Relaxed structures from a DFT study of these cases:
- bulk tetragonal (P42/nmc) ZrO2; clamped to the polar phase's lattice in its (100) plane, pseudocubic indices, fourfold axis in the plane along the polar phase's long axis
- bulk bcc Mo; stress-free
- a shorted capacitor of tetragonal (P42/nmc) ZrO2 (100) between Mo(110) electrodes; 8 cation planes thick, clamped to the polar phase's lattice, pseudocubic indices, fourfold axis in the plane along the polar phase's long axis, bcc Mo strained to fit the film, abrupt single-domain model

They can include metastable forms, forms that only their symmetry keeps from distorting, and reference structures, such as a clean host or a free molecule. Many lattices were held, and may come from another functional. Learned potentials proposed many of the starting structures, and made any amorphous part.

A periodic stack of film and electrode (55 Mo, 96 O and 48 Zr atoms), relaxed in r2SCAN+rVV10 with its third lattice vector free:
199
Lattice="5.2694 0 0 0 15.1772 0 0.7236 -4.1383 31.5946" pbc="T T T"
Zr 2.637 2.66 0.02
Zr 0.04 15.1 0.035
Zr 2.508 7.532 0.06
Zr 0.024 10.107 0.069
O 3.822 1.168 1.046
O 1.195 1.363 1.115
O 3.691 6.183 1.115
O 4.074 8.702 1.057
O 3.821 11.292 1.089
O 1.206 11.491 1.133
O 1.035 6.43 1.207
O 4.129 3.689 1.334
O 1.498 3.917 1.298
O 1.461 8.947 1.286
O 4.151 13.812 1.288
O 1.518 14.039 1.315
Zr 2.729 0.064 2.441
Zr 0.079 2.514 2.449
Zr 2.663 10.184 2.43
Zr 2.647 5.076 2.528
Zr 5.219 7.608 2.478
Zr 0.066 12.65 2.487
O 1.616 1.239 3.729
O 4.25 1.287 3.687
O 4.186 6.348 3.728
O 3.611 8.864 3.683
O 1.608 11.362 3.725
O 4.232 11.391 3.697
O 1.003 3.75 3.814
O 1.544 6.307 3.768
O 0.963 8.81 3.81
O 1.003 13.845 3.848
O 3.648 13.968 3.795
O 3.633 3.859 3.854
Zr 5.237 0.009 5.02
Zr 2.585 2.555 5.039
Zr 5.217 5.065 5.028
Zr 2.569 7.616 5.01
Zr 5.237 10.134 5.028
Zr 2.603 12.693 5.027
O 1.008 1.287 6.284
O 3.647 1.263 6.261
O 1.56 3.812 6.314
O 4.197 3.814 6.334
O 0.984 6.347 6.301
O 3.615 6.336 6.271
O 1.557 8.876 6.311
O 4.187 8.857 6.26
O 1.006 11.409 6.273
O 3.643 11.386 6.271
O 1.577 13.927 6.329
O 4.209 13.919 6.297
Zr 2.617 0.026 7.566
Zr 5.248 2.555 7.566
Zr 2.604 5.084 7.57
Zr 5.227 7.613 7.562
Zr 2.608 10.142 7.558
Zr 5.248 12.67 7.567
O 1.573 1.277 8.845
O 4.208 1.277 8.825
O 1.001 3.812 8.833
O 3.635 3.813 8.842
O 1.561 6.339 8.85
O 4.197 6.339 8.821
O 3.628 8.864 8.816
O 1.573 11.398 8.832
O 4.208 11.396 8.834
O 1.007 13.923 8.847
O 3.641 13.921 8.818
O 0.994 8.865 8.853
Zr 5.25 0.025 10.102
Zr 2.612 2.554 10.105
Zr 5.238 5.085 10.104
Zr 2.595 7.61 10.11
Zr 5.241 10.142 10.111
Zr 2.612 12.67 10.101
O 4.209 -1.255 11.332
O 1.564 3.809 11.343
O 1.571 -1.26 11.37
O 1.01 1.259 11.41
O 3.641 1.285 11.385
O 4.198 3.81 11.359
O 0.985 6.332 11.403
O 3.622 6.342 11.368
O 1.555 8.854 11.412
O 4.196 8.872 11.356
O 1.007 11.384 11.397
O 3.638 11.405 11.392
Zr 2.597 0.01 12.647
Zr 5.222 2.556 12.634
Zr 2.587 5.063 12.645
Zr 2.603 10.134 12.643
Zr 5.234 12.694 12.639
Zr 5.211 7.618 12.661
O 3.629 -1.342 13.808
O 1.002 3.857 13.824
O 1.005 -1.208 13.872
O 4.251 1.236 13.943
O 3.641 3.748 13.859
O 1.56 6.345 13.946
O 4.188 6.305 13.901
O 3.604 8.808 13.858
O 4.244 11.358 13.942
O 1.618 1.287 13.984
O 0.983 8.862 13.988
O 1.597 11.391 13.97
Zr 5.287 5.079 15.147
Zr 5.369 0.069 15.23
Zr 2.718 2.513 15.224
Zr 2.591 7.607 15.194
Zr 5.303 10.186 15.239
Zr 2.704 12.647 15.18
O 4.156 -1.142 16.345
O 1.503 3.69 16.343
O 1.521 -1.365 16.378
O 4.14 3.915 16.374
O 4.103 8.946 16.383
O 3.679 6.428 16.463
O 3.849 11.489 16.534
O 1.198 1.17 16.621
O 3.839 1.362 16.56
O 1.065 6.185 16.558
O 1.449 8.703 16.614
O 1.195 11.292 16.577
Zr 2.682 -0.081 17.635
Zr 5.28 2.66 17.649
Zr 5.15 7.538 17.611
Zr 2.666 10.108 17.604
Zr 2.625 4.968 17.71
Zr 5.294 12.736 17.69
O 3.431 -1.812 18.609
O 3.509 3.237 18.696
O 0.904 4.251 18.72
O 0.916 -0.803 18.795
O 4.191 5.93 18.947
O 3.646 8.595 18.916
Mo 2.175 -2.592 20.183
Mo 0.766 5.856 20.186
Mo 2.901 7.146 20.228
Mo 4.463 -0.918 20.254
Mo 3.849 1.736 20.251
Mo 5.404 8.757 20.288
Mo 2.655 9.964 20.33
Mo 5.154 11.339 20.336
Mo 1.515 0.458 20.377
Mo 1.033 3.013 20.458
Mo 3.538 4.488 20.459
Mo 0.612 -1.732 22.409
Mo 2.976 -0.361 22.408
Mo 4.444 6.593 22.448
Mo 1.567 7.933 22.445
Mo 3.502 12.091 22.4
Mo 5.372 1.018 22.484
Mo 2.551 2.43 22.501
Mo 4.927 3.817 22.472
Mo 2.037 5.196 22.464
Mo 3.981 9.296 22.488
Mo 1.105 10.692 22.466
Mo 2.05 -2.414 24.603
Mo 4.452 -1.046 24.602
Mo 1.575 0.352 24.603
Mo 3.956 1.726 24.636
Mo 0.619 5.871 24.648
Mo 3.014 7.243 24.643
Mo 5.419 8.624 24.646
Mo 2.547 9.996 24.626
Mo 4.934 11.377 24.621
Mo 1.091 3.102 24.664
Mo 3.501 4.496 24.661
Mo 3.456 -3.126 26.768
Mo 0.619 -1.717 26.753
Mo 3.003 -0.33 26.801
Mo 5.389 1.048 26.813
Mo 2.523 2.442 26.835
Mo 4.916 3.806 26.827
Mo 2.054 5.171 26.792
Mo 4.451 6.569 26.79
Mo 3.966 9.321 26.836
Mo 1.065 10.682 26.837
Mo 1.585 7.964 26.862
Mo 4.386 -1.136 28.798
Mo 1.617 0.336 28.81
Mo 4.861 -3.681 28.885
Mo 0.742 5.826 28.949
Mo 3.237 7.222 28.921
Mo 1.932 -2.404 29.008
Mo 0.998 3.009 29.035
Mo 3.506 4.624 28.979
Mo 2.535 10.124 29.006
Mo 4.126 1.717 29.087
Mo 5.523 8.459 29.071
O 2.267 1.784 30.322
O 1.742 4.461 30.348
O 4.259 0.109 30.546
O 4.268 10.233 30.46
O 1.585 -0.908 30.577
O 1.508 9.229 30.651
Zr 5.975 0.827 31.56
Zr 3.376 8.597 31.568
